Relaxed structures: C2/m Y2Si2O7(010) on I-42d CuInSe2(110)

3 cells of Y2Si2O7(010) on 2 of CuInSe2(110), with [100] along [1-11]; the film is strained by +4.1% and −4.2% in the plane and −0.2% along its normal. The learned potential PET-MAD placed the film on the substrate, for up to three pairs of terminations. DFT then relaxed up to 6 Å on each side of the interface, with the rest of the substrate held and the rest of the film rigid, and the same atoms of each slab alone.

The interface (22 Cu, 22 In, 105 O, 44 Se, 30 Si and 30 Y atoms), relaxed in r2SCAN+rVV10:
253
Lattice="7.1032 0 0 2.323 13.3781 0 0 0 57.6" pbc="T T F"
Se 2.553 0.927 6.885
Se 7.266 7.616 6.885
Se 4.715 4.078 7.052
Se 2.325 10.767 7.052
Cu 2.667 3.074 7.773
In 5.195 6.515 7.756
Cu 7.38 9.763 7.773
In 2.805 13.204 7.756
Cu 3.309 0.126 8.994
Cu 8.022 6.815 8.994
Se 1.193 4.343 9.097
Se 5.906 11.032 9.097
In 5.916 3.265 9.198
In 3.526 9.954 9.198
Se 5.732 0.689 9.329
Se 3.342 7.378 9.329
Se 2.285 0.762 11.098
Se 6.998 7.451 11.098
In 2.359 3.377 11.221
Cu 4.705 6.684 11.204
In 7.072 10.066 11.221
Cu 9.418 13.373 11.204
Se 4.801 4.273 11.355
Se 2.411 10.962 11.355
Se 5.988 0.937 13.146
Se 3.598 7.626 13.146
In 3.552 0 13.269
Cu 5.908 3.345 13.269
In 1.161 6.689 13.269
Cu 3.518 10.034 13.269
Se 1.099 4.08 13.393
Se 5.812 10.769 13.393
Se 4.65 4.08 15.191
Se 2.26 10.769 15.191
In 0 0 15.315
Cu 2.357 3.345 15.315
In 4.713 6.689 15.315
Cu 7.07 10.034 15.315
Se 2.436 0.937 15.438
Se 7.149 7.626 15.438
Se 1.241 4.282 17.237
Se 5.954 10.971 17.237
Cu 3.552 0 17.36
In 5.908 3.345 17.36
Cu 1.161 6.689 17.36
In 3.518 10.034 17.36
Se 5.845 0.735 17.484
Se 3.455 7.424 17.484
Se 2.294 0.735 19.283
Se 7.007 7.424 19.283
Cu 0 0 19.406
In 2.357 3.345 19.406
Cu 4.713 6.689 19.406
In 7.07 10.034 19.406
Se 4.793 4.282 19.53
Se 2.403 10.971 19.53
Se 5.988 0.937 21.328
Se 3.598 7.626 21.328
In 3.552 0 21.452
Cu 5.908 3.345 21.452
In 1.161 6.689 21.452
Cu 3.518 10.034 21.452
Se 1.099 4.08 21.575
Se 5.812 10.769 21.575
Se 4.559 4.055 23.294
Se 2.318 10.789 23.373
In 0.03 0.002 23.472
In 4.649 6.656 23.505
Cu 7.103 10.068 23.518
Se 2.438 0.985 23.572
Cu 2.228 3.431 23.621
Se 7.069 7.642 23.595
Cu 5.927 13.251 25.328
In 5.835 3.245 25.41
In 3.737 10.077 25.45
Se 1.062 4.368 25.524
Se 3.195 7.532 25.505
Se 6.209 10.903 25.607
Se 5.848 0.666 25.658
Cu 7.776 6.768 25.704
Cu 5.05 6.956 26.772
Se 4.415 4.552 27.12
Cu 2.669 13.108 27.087
Se 2.412 0.795 27.203
In 2.146 3.271 27.671
In 7.637 9.858 27.739
Se 2.866 10.876 27.767
Se 7.003 7.397 27.872
Y 4.881 8.961 29.674
O 6.912 10.311 29.721
Y 3.531 0.205 29.753
O 2.41 3.391 29.802
O 5.279 1.608 29.859
Y 4.604 4.373 29.907
O 3.076 7.891 29.949
O 4.017 12.488 30.001
O 6.393 5.467 30.135
O 7.468 2.314 31.224
Si 7.445 10.914 31.183
O 9.038 11.256 31.161
Si 5.877 1.97 31.32
Si 1.929 2.735 31.258
O 3.628 5.732 31.322
Si 2.752 7.113 31.325
O 5.802 7.817 31.254
O 4.371 10.244 31.333
Si 3.528 11.654 31.27
O 2.833 1.391 31.432
Si 6.675 6.433 31.382
O 6.595 12.287 31.35
O 8.263 6.8 31.57
O 5.07 3.331 31.706
O 2.175 3.694 32.54
O 7.187 9.958 32.479
O 5.644 0.954 32.56
O 3.138 7.978 32.672
O 3.796 12.446 32.68
O 6.262 5.713 32.798
Y 3.523 0.087 33.126
Y 5.104 9.035 33.084
Y 4.281 4.672 33.215
Y 7.09 0.097 34.027
Y 7.812 4.59 34.012
Y 8.65 9.003 33.991
O 2.02 1.112 34.446
O 5.801 3.587 34.467
O 2.727 5.569 34.477
O 6.582 8.082 34.474
O 3.574 10.014 34.451
O 7.351 12.492 34.451
O 6.42 1.377 35.797
Si 2.303 1.973 35.796
O 3.906 2.342 35.797
Si 5.508 2.716 35.797
O 1.393 3.314 35.796
O 7.194 5.836 35.797
Si 3.077 6.433 35.796
O 4.68 6.801 35.797
Si 6.282 7.175 35.797
O 2.168 7.773 35.796
O 7.968 10.295 35.797
Si 3.851 10.892 35.796
O 5.454 11.261 35.797
Si 7.056 11.635 35.797
O 2.942 12.232 35.796
O 2.024 1.11 37.146
O 5.787 3.579 37.147
O 2.798 5.569 37.146
O 6.561 8.038 37.147
O 3.573 10.029 37.146
O 7.335 12.498 37.147
Y 7.07 0.115 37.555
Y 7.844 4.574 37.555
Y 8.619 9.034 37.555
Y 3.518 0.116 38.511
Y 4.293 4.575 38.511
Y 5.067 9.034 38.511
O 5.576 1.109 38.92
O 2.233 3.582 38.922
O 6.35 5.568 38.92
O 3.007 8.042 38.922
O 7.125 10.028 38.92
O 3.782 12.501 38.922
O 2.868 1.377 40.27
Si 5.854 1.973 40.27
O 7.457 2.342 40.27
Si 1.956 2.716 40.27
O 4.945 3.314 40.269
O 3.642 5.836 40.27
Si 6.629 6.433 40.27
O 8.232 6.801 40.27
Si 2.73 7.175 40.27
O 5.719 7.773 40.269
O 4.417 10.295 40.27
Si 7.403 10.892 40.27
O 9.006 11.261 40.27
Si 3.505 11.635 40.27
O 6.494 12.232 40.269
O 5.576 1.11 41.62
O 2.235 3.579 41.62
O 6.35 5.569 41.62
O 3.009 8.038 41.62
O 7.124 10.029 41.62
O 3.784 12.498 41.62
Y 3.518 0.115 42.029
Y 4.293 4.574 42.029
Y 5.067 9.034 42.029
Y 7.07 0.116 42.984
Y 7.844 4.575 42.984
Y 8.618 9.034 42.984
O 2.024 1.109 43.393
O 5.785 3.582 43.395
O 2.799 5.568 43.393
O 6.559 8.042 43.395
O 3.573 10.028 43.393
O 7.333 12.501 43.395
O 6.42 1.377 44.743
Si 2.303 1.973 44.743
O 3.906 2.342 44.743
Si 5.508 2.716 44.743
O 1.393 3.314 44.742
O 7.194 5.836 44.743
Si 3.077 6.433 44.743
O 4.68 6.801 44.743
Si 6.282 7.175 44.743
O 2.168 7.773 44.742
O 7.968 10.295 44.743
Si 3.851 10.892 44.743
O 5.454 11.261 44.743
Si 7.056 11.635 44.743
O 2.942 12.232 44.742
O 2.002 1.102 46.077
O 5.807 3.589 46.077
O 2.777 5.561 46.077
O 6.581 8.048 46.077
O 3.551 10.02 46.077
O 7.356 12.508 46.077
Y 7.07 0.115 46.544
Y 7.844 4.575 46.544
Y 8.619 9.034 46.544
Y 3.518 0.117 47.386
Y 4.292 4.576 47.386
Y 5.066 9.035 47.386
O 5.588 1.095 47.942
O 2.221 3.596 47.943
O 6.362 5.554 47.942
O 2.995 8.055 47.943
O 7.136 10.013 47.942
O 3.77 12.514 47.943
O 2.789 1.309 49.122
O 5.026 3.382 49.118
O 3.563 5.768 49.122
O 5.801 7.841 49.118
O 4.337 10.227 49.122
O 6.575 12.301 49.118
Si 5.864 1.979 49.295
O 7.458 2.339 49.293
Si 1.947 2.711 49.297
Si 6.638 6.438 49.295
O 8.232 6.798 49.293
Si 2.722 7.17 49.297
Si 7.413 10.898 49.295
O 9.007 11.258 49.293
Si 3.496 11.629 49.297
Y 3.521 0.112 50.713
O 5.333 1.347 50.684
O 2.475 3.347 50.686
Y 4.295 4.572 50.713
O 6.107 5.806 50.684
O 3.249 7.806 50.686
Y 5.069 9.031 50.713
O 6.881 10.266 50.684
O 4.024 12.266 50.686

The strained slab of C2/m Y2Si2O7(010) alone (105 O, 30 Si and 30 Y atoms), relaxed in r2SCAN+rVV10:
165
Lattice="7.1032 0 0 2.323 13.3781 0 0 0 34.56" pbc="T T F"
Y 3.518 0.118 6.831
Y 4.292 4.577 6.831
Y 5.066 9.037 6.831
O 5.332 1.337 6.883
O 2.476 3.363 6.883
O 6.106 5.797 6.883
O 3.25 7.822 6.883
O 6.881 10.256 6.883
O 4.024 12.281 6.883
Si 5.861 1.987 8.265
O 7.456 2.348 8.264
Si 1.948 2.712 8.265
Si 6.635 6.446 8.265
O 8.23 6.808 8.264
Si 2.723 7.171 8.265
Si 7.409 10.905 8.265
O 9.005 11.267 8.264
Si 3.497 11.63 8.265
O 2.783 1.306 8.428
O 5.027 3.393 8.429
O 3.558 5.765 8.428
O 5.801 7.852 8.429
O 4.332 10.224 8.428
O 6.575 12.312 8.429
O 5.579 1.108 9.62
O 2.229 3.59 9.62
O 6.354 5.567 9.62
O 3.004 8.049 9.62
O 7.128 10.027 9.62
O 3.778 12.508 9.62
Y 3.517 0.12 10.171
Y 4.292 4.58 10.171
Y 5.066 9.039 10.171
Y 7.069 0.119 11.01
Y 7.843 4.579 11.01
Y 8.617 9.038 11.01
O 1.999 1.107 11.471
O 5.809 3.591 11.472
O 2.773 5.567 11.471
O 6.583 8.051 11.472
O 3.548 10.026 11.471
O 7.357 12.51 11.472
O 6.419 1.381 12.807
Si 2.302 1.978 12.807
O 3.905 2.346 12.807
Si 5.507 2.72 12.807
O 1.393 3.318 12.806
O 7.193 5.84 12.807
Si 3.076 6.437 12.807
O 4.679 6.806 12.807
Si 6.281 7.18 12.807
O 2.167 7.778 12.806
O 7.968 10.3 12.807
Si 3.85 10.896 12.807
O 5.454 11.265 12.807
Si 7.056 11.639 12.807
O 2.941 12.237 12.806
O 2.023 1.115 14.157
O 5.786 3.584 14.157
O 2.798 5.574 14.157
O 6.56 8.043 14.157
O 3.572 10.033 14.157
O 7.335 12.502 14.157
Y 7.069 0.119 14.566
Y 7.844 4.579 14.566
Y 8.618 9.038 14.566
Y 3.517 0.12 15.521
Y 4.292 4.579 15.521
Y 5.066 9.039 15.521
O 5.575 1.113 15.93
O 2.232 3.587 15.932
O 6.349 5.573 15.93
O 3.007 8.046 15.932
O 7.124 10.032 15.93
O 3.781 12.505 15.932
O 2.867 1.381 17.28
Si 5.853 1.978 17.28
O 7.456 2.346 17.28
Si 1.955 2.72 17.28
O 4.944 3.318 17.28
O 3.642 5.84 17.28
Si 6.628 6.437 17.28
O 8.231 6.806 17.28
Si 2.73 7.18 17.28
O 5.719 7.778 17.28
O 4.416 10.3 17.28
Si 7.402 10.896 17.28
O 9.005 11.265 17.28
Si 3.504 11.639 17.28
O 6.493 12.237 17.28
O 5.575 1.115 18.63
O 2.234 3.584 18.631
O 6.349 5.574 18.63
O 3.009 8.043 18.631
O 7.123 10.033 18.63
O 3.783 12.502 18.631
Y 3.518 0.119 19.039
Y 4.292 4.579 19.039
Y 5.066 9.038 19.039
Y 7.069 0.12 19.995
Y 7.843 4.579 19.995
Y 8.618 9.039 19.995
O 2.023 1.113 20.403
O 5.784 3.587 20.405
O 2.798 5.573 20.403
O 6.558 8.046 20.405
O 3.572 10.032 20.403
O 7.333 12.505 20.405
O 6.419 1.381 21.753
Si 2.302 1.978 21.753
O 3.905 2.346 21.753
Si 5.507 2.72 21.754
O 1.393 3.318 21.753
O 7.193 5.84 21.753
Si 3.076 6.437 21.753
O 4.679 6.806 21.753
Si 6.281 7.18 21.754
O 2.167 7.778 21.753
O 7.968 10.3 21.753
Si 3.85 10.896 21.753
O 5.454 11.265 21.753
Si 7.056 11.639 21.754
O 2.941 12.237 21.753
O 2.002 1.106 23.087
O 5.806 3.593 23.087
O 2.776 5.565 23.087
O 6.58 8.053 23.087
O 3.55 10.025 23.087
O 7.355 12.512 23.087
Y 7.069 0.12 23.555
Y 7.843 4.579 23.555
Y 8.618 9.039 23.555
Y 3.517 0.121 24.397
Y 4.291 4.58 24.397
Y 5.066 9.04 24.397
O 5.587 1.099 24.952
O 2.22 3.6 24.954
O 6.361 5.558 24.952
O 2.995 8.059 24.954
O 7.136 10.018 24.952
O 3.769 12.519 24.954
O 2.788 1.313 26.132
O 5.026 3.386 26.128
O 3.562 5.772 26.132
O 5.8 7.846 26.128
O 4.337 10.232 26.132
O 6.574 12.305 26.128
Si 5.863 1.983 26.305
O 7.457 2.343 26.303
Si 1.947 2.715 26.307
Si 6.638 6.443 26.305
O 8.232 6.803 26.303
Si 2.721 7.174 26.307
Si 7.412 10.902 26.305
O 9.006 11.262 26.303
Si 3.495 11.634 26.307
Y 3.52 0.117 27.723
O 5.332 1.352 27.695
O 2.474 3.352 27.696
Y 4.294 4.576 27.723
O 6.106 5.811 27.695
O 3.248 7.811 27.696
Y 5.068 9.035 27.723
O 6.881 10.27 27.695
O 4.023 12.27 27.696
